Relaxed structures: P-3m1 TiSe2(0001) on C2/m CuNbO3(021)

7 cells of TiSe2(0001) on 1 of CuNbO3(021), with [1-540] along [1-12]; the film is strained by +1.4% and −3.3% in the plane and +1.3% along its normal. The learned potential PET-MAD placed the film on the substrate, for up to three pairs of terminations. DFT then relaxed up to 6 Å on each side of the interface, with the rest of the substrate held and the rest of the film rigid, and the same atoms of each slab alone.

The interface (28 Cu, 28 Nb, 84 O, 28 Se and 14 Ti atoms), relaxed in r2SCAN+rVV10:
182
Lattice="9.0895 0 0 -4.417 8.2236 0 0 0 50.4" pbc="T T F"
O -1.269 3.299 7.328
O 4.749 2.511 7.591
O 2.204 0.857 7.935
Cu 8.178 1.591 8.017
Cu 5.404 0.882 8.206
O -2.238 6.21 8.374
O 4.288 8.059 8.565
Nb -1.407 4.525 8.656
O 3.634 5.245 8.777
O 1.595 7.497 8.857
Nb 4.434 3.556 9.013
Nb -2.872 7.988 9.076
O 0.232 4.67 9.418
Nb 3.035 6.884 9.746
O 6.231 3.745 9.774
Cu 0.566 2.957 9.956
O 3.445 2.561 10.151
Cu 6.821 2.005 10.258
O 1.011 1.261 10.525
O -1.31 7.978 10.464
O 4.927 7.025 10.853
O 7.333 0.363 10.96
O 2.406 5.823 11.317
Cu -0.698 6.459 11.356
Nb 3.016 1.336 11.666
Cu 5.609 5.618 11.786
Nb -0.176 0.466 12.093
O -0.08 4.903 12.184
O 2.255 3.08 12.361
O 4.619 1.316 12.503
O 6.198 4.105 12.581
O -0.6 2.197 12.72
O 1.749 0.437 12.835
Nb 1.827 4.814 12.829
Cu 0.687 7.962 13.238
Nb -1.312 3.885 13.412
O 3.932 7.612 13.52
Cu -1.975 7.111 13.602
O 3.426 4.923 14.033
O 1.369 6.482 14.075
O 0.699 4.045 14.468
O -1.359 5.605 14.509
Cu 4.043 3.417 14.94
O 7.224 2.916 15.022
Nb 3.38 6.643 15.13
Cu 1.381 2.566 15.304
O 4.736 1.867 15.707
Nb 0.241 5.715 15.714
O 7.084 0.107 15.822
O 4.928 6.494 16.027
O 1.931 1.037 16.084
O -0.225 7.423 16.29
Nb 6.618 1.816 16.398
O 2.123 5.664 16.404
Cu 5.478 4.965 16.807
Nb 3.479 0.888 16.982
O -0.365 4.615 17.089
Cu 2.816 4.114 17.172
O -0.872 1.926 17.603
O 6.16 3.485 17.644
O 5.49 1.048 18.037
O 3.433 2.607 18.078
Cu 8.834 0.42 18.509
O -1.49 8.142 18.592
Nb -0.918 3.646 18.699
Cu 1.755 7.792 18.874
Nb 5.032 2.717 19.283
O 5.11 7.093 19.277
O -1.631 5.334 19.392
O 0.63 3.496 19.597
O 2.306 6.263 19.654
O 4.567 4.426 19.859
O 6.915 2.666 19.974
Nb -2.097 7.043 19.967
Cu 1.18 1.968 20.377
Nb 3.854 6.114 20.551
Cu 7.608 1.117 20.741
O 4.426 1.618 20.659
O 1.862 0.488 21.213
O -0.497 7.152 21.172
O -3.224 6.275 21.606
O 3.807 7.834 21.648
Cu 0.12 5.646 22.079
O 3.301 5.145 22.161
Nb 3.873 0.649 22.268
Cu -2.543 4.795 22.443
O 0.812 4.096 22.846
Nb -3.682 7.944 22.852
O 3.161 2.337 22.961
O 5.421 0.499 23.166
O 7.098 3.266 23.223
O 0.269 1.429 23.428
Nb 2.695 4.045 23.536
O -1.8 7.893 23.543
Cu 1.555 7.194 23.946
Nb -0.444 3.117 24.12
O 4.801 6.844 24.228
Cu -1.107 6.343 24.31
O 4.295 4.155 24.741
O 2.237 5.714 24.783
O 1.567 3.277 25.175
O -0.491 4.837 25.217
Cu 4.911 2.649 25.648
O -0.997 2.148 25.73
Nb 4.248 5.875 25.838
Cu 2.249 1.798 26.012
O 5.604 1.099 26.415
Nb 1.086 4.904 26.474
O 5.828 5.608 26.643
O 3.607 7.575 26.619
O 2.743 0.198 26.683
O 0.689 6.657 26.913
O 3.004 4.854 27.089
Nb 7.508 1.087 27.164
Cu 6.388 4.119 27.484
Nb 4.316 0.172 27.563
Cu 3.636 3.269 27.845
O 0.483 3.913 27.965
O -0.014 1.173 28.367
O 7.056 2.713 28.421
O 6.315 0.258 28.725
O 4.204 1.757 28.761
Cu -3.984 7.723 29.018
O -0.583 7.201 29.079
Cu 2.307 6.796 29.309
O 5.705 5.994 29.445
Nb -0.152 2.857 29.573
O 2.563 5.091 29.875
Nb 5.754 1.74 30.161
Nb -1.589 6.199 30.207
O 1.253 2.271 30.52
O -0.802 4.509 30.47
Nb 4.247 5.169 30.544
O 7.669 1.702 30.725
O 5.111 3.5 30.827
O 5.104 0.609 31.28
Cu 1.875 0.716 31.301
Cu 3.803 8.209 31.375
O -1.879 7.227 31.637
O 4.253 6.439 31.813
Se 7.924 0.034 34.019
Se 2.102 1.165 33.972
Se 5.376 2.357 34.029
Se -0.461 3.519 34.005
Se 2.818 4.67 34.004
Se 0.256 7.021 34.004
Se -3.009 5.832 34.07
Ti 4.078 0.758 35.514
Ti 1.496 3.114 35.54
Ti 2.201 6.639 35.529
Ti -3.614 7.799 35.543
Ti 7.327 1.963 35.571
Ti 4.764 4.282 35.591
Ti -1.047 5.462 35.572
Se 6.017 0.36 37.067
Se 0.208 1.537 37.073
Se 3.45 2.692 37.076
Se 6.733 3.89 37.116
Se 0.922 5.06 37.08
Se 4.156 6.251 37.079
Se -1.655 7.425 37.07
Se 2.189 1.132 40.131
Se 5.454 2.307 40.131
Se -0.371 3.481 40.131
Se 2.893 4.656 40.131
Se -2.932 5.831 40.131
Se 0.333 7.006 40.131
Se 3.597 8.18 40.131
Ti 4.15 0.75 41.664
Ti 7.414 1.925 41.664
Ti 1.589 3.1 41.664
Ti 4.854 4.275 41.664
Ti -0.971 5.449 41.664
Ti 2.293 6.624 41.664
Ti -3.532 7.799 41.664
Se 6.114 0.34 43.198
Se 0.289 1.515 43.198
Se 3.553 2.689 43.198
Se 6.818 3.864 43.198
Se 0.993 5.039 43.198
Se 4.257 6.214 43.198
Se -1.568 7.389 43.198

The strained slab of P-3m1 TiSe2(0001) alone (28 Se and 14 Ti atoms), relaxed in r2SCAN+rVV10:
42
Lattice="9.0895 0 0 -4.417 8.2236 0 0 0 22.4" pbc="T T F"
Se 2.079 1.171 6.538
Se 5.343 2.346 6.539
Se -0.482 3.521 6.539
Se 2.783 4.695 6.539
Se -3.042 5.87 6.539
Se 0.222 7.044 6.539
Se 3.487 8.22 6.538
Ti 4.058 0.762 8.072
Ti 7.321 1.938 8.072
Ti 1.496 3.111 8.075
Ti 4.759 4.287 8.075
Ti -1.064 5.462 8.075
Ti 2.202 6.637 8.073
Ti -3.623 7.811 8.072
Se 5.998 0.377 9.605
Se 0.173 1.551 9.605
Se 3.437 2.726 9.605
Se 6.702 3.9 9.605
Se 0.877 5.076 9.605
Se 4.141 6.251 9.605
Se -1.684 7.425 9.605
Se 2.148 1.15 12.673
Se 5.412 2.325 12.673
Se -0.412 3.499 12.673
Se 2.852 4.674 12.673
Se -2.973 5.849 12.673
Se 0.292 7.024 12.673
Se 3.556 8.199 12.673
Ti 4.109 0.768 14.206
Ti 7.373 1.943 14.206
Ti 1.548 3.118 14.206
Ti 4.812 4.293 14.206
Ti -1.012 5.468 14.206
Ti 2.252 6.643 14.206
Ti -3.573 7.817 14.206
Se 6.072 0.358 15.739
Se 0.247 1.533 15.739
Se 3.512 2.708 15.739
Se 6.776 3.882 15.739
Se 0.951 5.057 15.739
Se 4.216 6.232 15.739
Se -1.609 7.407 15.739
